Relaxed structures from a DFT study of an O vacancy near the interface of Al2O3 on Al0.25Ga0.75N(0001)

They can include metastable forms and reference structures, such as a clean host or a free molecule. Learned potentials proposed many of the starting structures, and made any amorphous part.

A periodic cell (Al142Ga112H8N150O157), relaxed in HSE06:
569
Lattice="11.037 11.47 0 -11.92 11.47 0 -0.3357 -0.4538 23.5157" pbc="T T T"
N -8.432 12.355 0.017
N 3.041 12.351 0.025
N 5.125 14.647 0.049
N -6.348 14.65 0.047
N 2.525 3.998 0.12
N -0.534 4.793 0.119
N -3.644 5.492 0.072
N 0.795 10.089 0.072
N 2.078 15.468 0.126
N -0.977 16.267 0.121
N -4.083 16.968 0.075
N 0.356 21.562 0.066
N 0.352 1.682 0.206
N 4.705 6.291 0.211
N -4.564 8.592 0.189
N 6.914 8.596 0.19
N -0.092 13.152 0.207
N -3.201 13.87 0.159
N 8.276 13.867 0.162
N 4.262 17.758 0.206
N 1.729 7.08 0.286
N -1.445 7.841 0.331
N -7.537 9.329 0.256
N 3.939 9.328 0.256
N -2.372 10.922 0.328
N 9.11 10.923 0.331
N -5.39 11.634 0.322
N 6.087 11.633 0.325
N 1.287 18.552 0.286
N -1.885 19.316 0.331
Al -6.751 12.929 0.73
Al 4.723 12.926 0.733
Ga -9.741 13.648 0.725
Ga 1.734 13.648 0.729
Ga -4.577 15.191 0.691
Ga 6.899 15.187 0.69
Ga -1.008 3.005 0.755
Ga 1.216 5.253 0.805
Ga -1.915 5.997 0.809
Ga -4.948 6.763 0.78
Ga -8.917 10.624 0.76
Ga 2.559 10.621 0.765
Ga -0.531 11.339 0.81
Ga -1.449 14.477 0.756
Ga -7.605 15.934 0.77
Ga 3.869 15.935 0.77
Ga 0.773 16.726 0.809
Ga -2.355 17.473 0.812
Ga -5.387 18.236 0.784
Al 3.04 19.043 0.849
Ga -0.968 22.81 0.81
Al 3.48 7.573 0.851
Ga 0.348 8.351 0.856
Ga -2.819 9.093 0.899
Ga 8.66 9.096 0.902
Al -5.82 9.836 0.863
Al 5.657 9.836 0.864
Al -3.643 12.189 0.883
Al 7.835 12.188 0.886
Ga -0.092 19.824 0.855
N -0.969 2.97 2.709
N 4.309 4.491 2.73
N -4.963 6.799 2.737
N 6.516 6.801 2.739
N 3.392 7.561 2.738
N -5.826 9.891 2.75
N -8.934 10.67 2.723
N 2.544 10.668 2.726
N -6.755 12.865 2.675
N 4.722 12.864 2.678
N -9.772 13.639 2.702
N 1.705 13.64 2.705
N -1.411 14.442 2.71
N -4.529 15.198 2.691
N 6.948 15.195 2.691
N 3.866 15.961 2.73
N 2.95 19.031 2.737
N 1.234 5.302 2.76
N -1.874 6.012 2.765
N 0.386 8.307 2.797
N -2.761 9.091 2.817
N 8.718 9.092 2.819
N 5.652 9.891 2.75
N -0.538 11.372 2.753
N 10.943 11.371 2.754
N -3.685 12.154 2.762
N 7.794 12.152 2.764
N 0.791 16.774 2.763
N -2.315 17.486 2.768
N -0.055 19.779 2.797
Ga 2.544 3.975 3.345
Ga -7.617 9.367 3.348
Ga 3.862 9.367 3.349
Al -5.424 11.653 3.339
Al 6.055 11.653 3.34
Al -8.483 12.401 3.337
Al 2.994 12.401 3.338
Ga -6.287 14.664 3.321
Ga 5.189 14.664 3.321
Ga 2.1 15.447 3.346
Ga 0.36 1.698 3.355
Ga -0.535 4.746 3.38
Ga -3.655 5.502 3.356
Ga 4.747 6.284 3.353
Al 1.676 7.044 3.375
Ga -1.417 7.805 3.381
Ga -4.533 8.579 3.404
Ga 6.947 8.58 3.407
Ga 0.802 10.116 3.397
Ga -2.322 10.89 3.392
Ga 9.158 10.89 3.395
Ga -0.083 13.169 3.355
Ga -3.192 13.947 3.354
Ga 8.287 13.946 3.354
Ga -0.977 16.219 3.382
Ga -4.095 16.974 3.359
Ga 4.304 17.754 3.352
Al 1.234 18.516 3.376
Ga -1.857 19.278 3.385
Ga 0.362 21.587 3.4
N -5.402 11.649 5.241
N 6.079 11.65 5.242
N 0.311 1.722 5.314
N -2.697 2.476 5.314
N 2.543 3.976 5.299
N -0.552 4.706 5.341
N -3.67 5.543 5.312
N -6.687 6.315 5.311
N 4.794 6.315 5.311
N 1.664 7.035 5.274
N -1.446 7.838 5.332
N -7.642 9.388 5.3
N 3.838 9.388 5.3
N -10.655 10.128 5.347
N 0.823 10.128 5.343
N -2.309 10.84 5.345
N 9.172 10.84 5.349
N -8.517 12.367 5.257
N 2.96 12.368 5.256
N -0.132 13.193 5.313
N -3.14 13.947 5.314
N -6.277 14.684 5.28
N 5.2 14.684 5.28
N 2.099 15.447 5.299
N -0.996 16.178 5.343
N -4.111 17.015 5.314
N 1.221 18.507 5.276
N -1.886 19.31 5.337
N -4.493 8.562 5.356
N 6.987 8.564 5.358
Ga 2.095 2.192 5.945
Al -0.976 2.957 5.945
Ga -4.066 3.732 5.915
Ga 4.32 4.507 5.888
Ga 1.222 5.253 5.947
Ga -1.875 6.026 5.917
Al -4.951 6.805 5.906
Al 6.529 6.808 5.91
Ga -8.052 7.583 5.915
Ga 3.429 7.583 5.913
Ga 0.347 8.328 5.931
Al -2.746 9.087 5.926
Al 8.734 9.087 5.932
Ga -5.849 9.869 5.913
Ga 5.631 9.87 5.913
Al -8.928 10.632 5.926
Al 2.549 10.633 5.922
Ga -3.637 12.151 5.923
Ga 7.843 12.151 5.925
Ga -6.746 12.899 5.901
Ga 4.732 12.899 5.898
Ga 1.652 13.663 5.943
Al -1.418 14.429 5.946
Ga -4.507 15.205 5.916
Ga 3.875 15.977 5.888
Ga 0.779 16.725 5.95
Ga -2.317 17.498 5.922
Ga -0.095 19.799 5.939
Ga -0.09 -0.08 5.965
Ga -0.533 11.39 5.959
N 4.275 4.498 7.83
N -4.944 6.807 7.795
N 6.537 6.811 7.798
N -2.723 9.102 7.822
N 8.756 9.102 7.829
N -8.908 10.608 7.828
N 2.569 10.61 7.823
N 4.719 12.916 7.85
N 3.827 15.967 7.83
N -0.053 -0.047 7.925
N 2.06 2.228 7.924
N -0.978 2.906 7.858
N -4.039 3.699 7.869
N 1.257 5.228 7.924
N -1.856 6.013 7.86
N -8.044 7.625 7.869
N 3.438 7.626 7.866
N 0.353 8.319 7.88
N -5.892 9.877 7.862
N 5.589 9.881 7.862
N -0.497 11.422 7.917
N -3.636 12.178 7.883
N 7.846 12.179 7.886
N -6.759 12.916 7.854
N 1.617 13.7 7.921
N -1.421 14.378 7.857
N -4.48 15.174 7.87
N 0.81 16.7 7.927
N -2.3 17.485 7.865
N -0.09 19.788 7.889
Ga -6.72 6.299 8.411
Ga 4.763 6.301 8.413
Ga -4.514 8.619 8.431
Ga 6.964 8.623 8.438
Ga -6.29 14.707 8.437
Ga 5.184 14.706 8.432
Al 0.332 1.694 8.547
Al -2.726 2.45 8.463
Al 2.579 3.97 8.473
Ga -0.566 4.719 8.497
Ga -3.635 5.522 8.458
Ga 1.685 7.057 8.498
Ga -1.416 7.798 8.492
Al -7.619 9.379 8.473
Al 3.861 9.383 8.465
Ga -10.665 10.097 8.539
Ga 0.812 10.098 8.53
Ga -2.282 10.889 8.494
Ga 9.198 10.89 8.502
Ga -5.418 11.662 8.503
Ga 6.063 11.667 8.502
Ga -8.522 12.392 8.511
Ga 2.955 12.395 8.507
Al -0.111 13.163 8.539
Al -3.17 13.922 8.457
Al 2.129 15.442 8.476
Ga -1.012 16.191 8.505
Ga -4.077 16.997 8.468
Ga 1.241 18.526 8.51
Ga -1.859 19.266 8.506
N -2.696 2.475 10.349
N -6.703 6.277 10.331
N 4.777 6.283 10.334
N -3.141 13.943 10.34
N 2.664 3.98 10.382
N -3.658 5.534 10.408
N -1.406 7.768 10.438
N -4.529 8.695 10.365
N 6.944 8.706 10.373
N -7.616 9.413 10.373
N 3.861 9.421 10.363
N -2.259 10.887 10.441
N 9.223 10.89 10.449
N -6.31 14.741 10.373
N 5.16 14.741 10.367
N 2.208 15.452 10.387
N -4.106 17.011 10.418
N 0.305 1.692 10.504
N -0.591 4.702 10.47
N 1.704 7.034 10.472
N -10.619 10.047 10.506
N 0.856 10.049 10.496
N -5.456 11.673 10.468
N 6.026 11.685 10.465
N -8.549 12.363 10.483
N 2.928 12.366 10.476
N -0.137 13.156 10.491
N -1.042 16.173 10.477
N 1.26 18.501 10.485
N -1.852 19.234 10.454
Ga -4.079 3.716 10.906
Ga 1.249 5.203 10.871
Ga -4.966 6.863 10.943
Ga -4.511 15.189 10.915
Ga 0.794 16.673 10.893
Al 4.393 4.564 10.983
Ga 6.511 6.875 10.961
Ga -7.973 7.595 10.981
Ga 3.506 7.604 10.965
Ga -2.722 9.111 10.989
Ga 8.755 9.113 10.998
Al -5.872 9.899 10.987
Al 5.599 9.918 10.986
Ga -6.793 12.985 11.028
Ga 4.683 12.987 11.026
Al -1.461 14.406 11.041
Al 3.939 16.03 10.976
Ga 2.091 2.235 11.065
Al -1.019 2.944 11.055
Ga -1.926 6.017 11.138
Ga 0.35 8.26 11.132
Al -8.915 10.603 11.119
Al 2.559 10.606 11.107
Ga -3.634 12.161 11.053
Ga 7.847 12.161 11.066
Ga 1.643 13.703 11.063
Ga -0.095 19.729 11.148
Ga -11.97 11.292 11.185
Ga -0.496 11.292 11.175
Ga -2.379 17.486 11.172
H -3.591 12.186 12.592
H 7.891 12.178 12.608
O 1.208 4.997 12.701
O -4.843 7.323 12.709
O 6.614 7.369 12.723
O -6.102 9.864 12.731
O 5.337 9.93 12.727
O -4.58 14.837 12.747
O 6.864 14.832 12.736
O -7.162 16.24 12.749
O 4.276 16.212 12.742
O 0.718 16.465 12.724
O -7.577 7.459 12.78
O 3.893 7.493 12.768
O -2.387 8.97 12.813
O -7.18 13.504 12.841
O 4.287 13.485 12.848
O -2.831 20.441 12.82
O -1.082 3.027 12.89
O -8.853 10.784 12.92
O 2.596 10.793 12.902
O -1.516 14.45 12.867
O 1.883 2.433 12.989
O -2.418 6.144 12.983
O 0.261 7.878 13.039
O -0.23 10.736 12.984
O 1.426 13.896 12.987
O -2.913 17.594 13.007
O -0.658 22.207 12.989
O -0.196 19.351 13.052
Al -3.301 7.661 13.542
Al -6.224 14.855 13.624
Al 5.23 14.855 13.631
Al -3.745 19.134 13.558
Al 0.538 3.582 13.667
Al -6.111 8.239 13.713
Al 5.338 8.32 13.693
Al 0.065 15.037 13.667
Al -2.755 2.92 13.755
Al 4.032 6.054 13.789
Al 0.909 6.387 13.754
Al -7.273 10.677 13.821
Al 4.171 10.764 13.835
Al -3.164 14.319 13.75
Al 3.549 17.483 13.799
Al 0.396 17.846 13.79
Al -0.882 9.216 13.934
Al -1.329 20.684 13.945
Al -8.587 13.629 13.985
Al 2.872 13.627 13.981
Al -10.329 11.17 14.206
Al 1.148 11.157 14.188
O -0.274 5.335 14.573
O 2.452 6.176 14.646
O -3.229 12.746 14.619
O -0.809 16.826 14.595
Al -1.984 5.763 14.721
O 8.254 12.835 14.651
O 1.971 17.642 14.655
O -4.482 8.497 14.766
O 6.981 8.583 14.751
O -6.391 11.858 14.801
O 5.115 11.897 14.824
O -7.76 14.997 14.845
O 3.678 14.995 14.849
Al -2.589 17.181 14.795
O -6.318 6.699 14.89
O 5.124 6.805 14.912
O -7.196 9.262 14.866
O 4.261 9.33 14.865
O -2.607 4.142 14.978
O -1.861 7.592 14.978
O 2.668 12.144 14.985
O -8.846 12.181 15.016
O -2.898 15.43 15.048
O -2.32 19.08 14.989
O 0.432 0.809 15.068
O 0.752 9.646 15.116
O -2 10.188 15.107
O 9.479 10.223 15.101
O 0.002 12.261 15.074
O -5.223 14.376 15.079
O 6.228 14.435 15.102
O 0.311 21.13 15.13
Al -1.754 11.911 15.261
Al 9.717 11.947 15.263
O 0.858 3.349 15.406
Al -4.883 12.545 15.422
O 0.394 14.82 15.401
Al 6.6 12.614 15.453
O -4.396 17.329 15.537
Al -3.476 9.528 15.836
Al 8.017 9.568 15.837
Al 6.528 7.258 16.007
Al -4.905 7.077 16.052
Al -4.044 4.269 16.217
Al -4.418 15.61 16.18
Al -0.064 4.747 16.344
Al -7.419 12.213 16.348
Al -0.565 16.213 16.329
Al 2.391 6.359 16.415
O -4.215 11.003 16.384
O 7.29 11.043 16.402
Al 4.077 12.224 16.362
Al 1.909 17.819 16.425
Al 0.56 1.927 16.564
Al -7.42 9.003 16.558
Al 4.046 9.039 16.551
Al 0.104 13.4 16.561
Al -7.563 15.32 16.589
Al 3.875 15.311 16.597
O -1.705 5.694 16.744
O -8.957 8.099 16.729
O 2.534 8.111 16.72
O -1.165 1.302 16.789
Al 1.001 9.105 16.767
O -1.614 12.758 16.776
O -2.177 17.165 16.818
Al 0.557 20.58 16.776
O 0.772 6.162 16.858
Al -1.823 7.469 16.915
O 0.289 17.621 16.862
Al -2.27 18.949 16.907
O -3.44 8.211 17.004
O -5.776 12.79 17.02
O 5.703 12.811 17.05
O -3.925 19.664 16.974
O -8.1 13.731 17.142
O 3.35 13.716 17.143
O -6.155 7.909 17.213
O 5.319 7.955 17.225
O -5.987 15.879 17.23
O 3.277 5.11 17.288
O -0.654 8.768 17.301
O -7.524 10.643 17.287
O 3.953 10.662 17.303
O 5.434 15.808 17.291
O 2.805 16.577 17.298
O -1.109 20.254 17.302
O -0.185 3.42 17.556
O -2.975 3.726 17.633
O -0.651 14.884 17.554
O -3.432 15.175 17.666
Al -4.762 11.741 17.913
Al 6.723 11.763 17.932
Al -2.319 13.853 17.949
Al -1.874 2.4 17.956
O -10.408 12.794 18.006
O 1.054 12.8 18.01
O -9.911 9.802 18.368
O 1.559 9.8 18.364
Al -2.419 5.252 18.542
O -3.44 12.561 18.635
Al -2.843 16.717 18.557
O 8.041 12.589 18.655
O -1.759 7.072 18.832
Al -8.65 13.703 18.82
Al 2.812 13.699 18.829
Al -6.41 7.564 18.932
Al 5.061 7.588 18.946
O -2.198 18.59 18.86
Al -1.19 9.234 18.959
Al -6.033 16.017 19.05
Al -1.642 20.685 18.976
O -5.576 10.69 19.076
O 5.899 10.708 19.088
Al -10.398 11.383 19.106
Al 1.079 11.384 19.104
Al 5.423 15.993 19.091
O 2.107 3.591 19.222
Al 2.924 5.221 19.248
O -2.789 10.015 19.238
O 8.68 10.026 19.218
Al -7.398 10.555 19.205
Al 4.077 10.567 19.219
O -0.638 10.938 19.178
O 1.651 15.058 19.227
O -1.077 22.398 19.188
Al 0.275 3.366 19.341
O 4.646 5.922 19.3
O -7.737 8.717 19.258
O 3.731 8.729 19.269
Al -0.179 14.833 19.339
Al 2.467 16.688 19.252
O 4.189 17.38 19.323
O 1.674 6.559 19.36
O 1.229 18.032 19.359
O -0.928 2.069 19.48
O -0.848 4.834 19.492
Al 1.929 8.363 19.529
O -8.518 11.989 19.469
O 2.941 11.986 19.477
O -1.388 13.539 19.483
O -7.133 14.667 19.535
O -1.285 16.316 19.498
Al 1.5 19.833 19.528
O -3.961 5.093 19.586
Al -2.087 11.864 19.568
Al 9.4 11.87 19.565
O 4.32 14.64 19.567
O -4.397 16.591 19.576
Al -0.199 6.563 19.69
Al -4.372 9.59 19.72
Al 7.105 9.609 19.729
Al -0.636 18.046 19.696
O -4.996 8.003 19.813
O 6.483 8.021 19.814
O 0.095 8.42 19.949
O -0.329 19.901 19.959
O -10.337 11.121 21.02
O 1.128 11.115 21.025
O 0.54 3.53 21.221
O 3.04 5.039 21.177
O -7.5 10.521 21.188
O 3.969 10.525 21.195
O -5.215 13.473 21.23
O 6.258 13.464 21.241
O 0.086 14.993 21.224
O 2.583 16.506 21.184
O -9.437 8.584 21.346
O 2.029 8.582 21.347
O -2.643 11.997 21.294
O 8.841 11.999 21.293
O -8.52 13.669 21.426
O 2.937 13.659 21.445
Al -6.702 14.327 21.421
Al 4.764 14.311 21.437
O 5.336 16.14 21.424
O -6.136 16.151 21.429
O -2.554 3.758 21.487
Al -3.9 5.035 21.515
O -0.681 6.281 21.454
O -4.253 9.667 21.494
O 7.228 9.676 21.5
Al -8.738 11.839 21.546
O -2.998 15.238 21.483
Al -4.341 16.516 21.517
O -1.12 17.757 21.459
O -3.472 6.835 21.609
O -6.666 7.552 21.608
O 4.811 7.556 21.603
O -1.462 9.192 21.638
Al 0.459 9.514 21.638
Al 2.723 11.836 21.558
O -3.915 18.314 21.611
O -1.906 20.666 21.628
Al 0.027 20.986 21.629
Al 2.234 3.554 21.75
Al -0.899 4.459 21.714
Al -1.341 15.936 21.719
Al -4.866 7.986 21.756
Al 6.612 7.994 21.759
Al -3.599 13.509 21.779
Al 7.877 13.504 21.781
Al 1.78 15.02 21.755
Al 4.46 5.811 21.86
Al -7.815 8.917 21.904
Al 3.653 8.916 21.904
Al 4.012 17.277 21.85
Al -1.863 7.454 22.021
Al -2.744 10.39 22.023
Al 8.74 10.395 22.026
Al -2.304 18.93 22.02
H 0.01 1.206 22.703
H -0.434 12.678 22.704
H 1.363 6.651 22.782
H -5.697 11.159 22.814
H 5.78 11.162 22.817
H 0.922 18.121 22.783
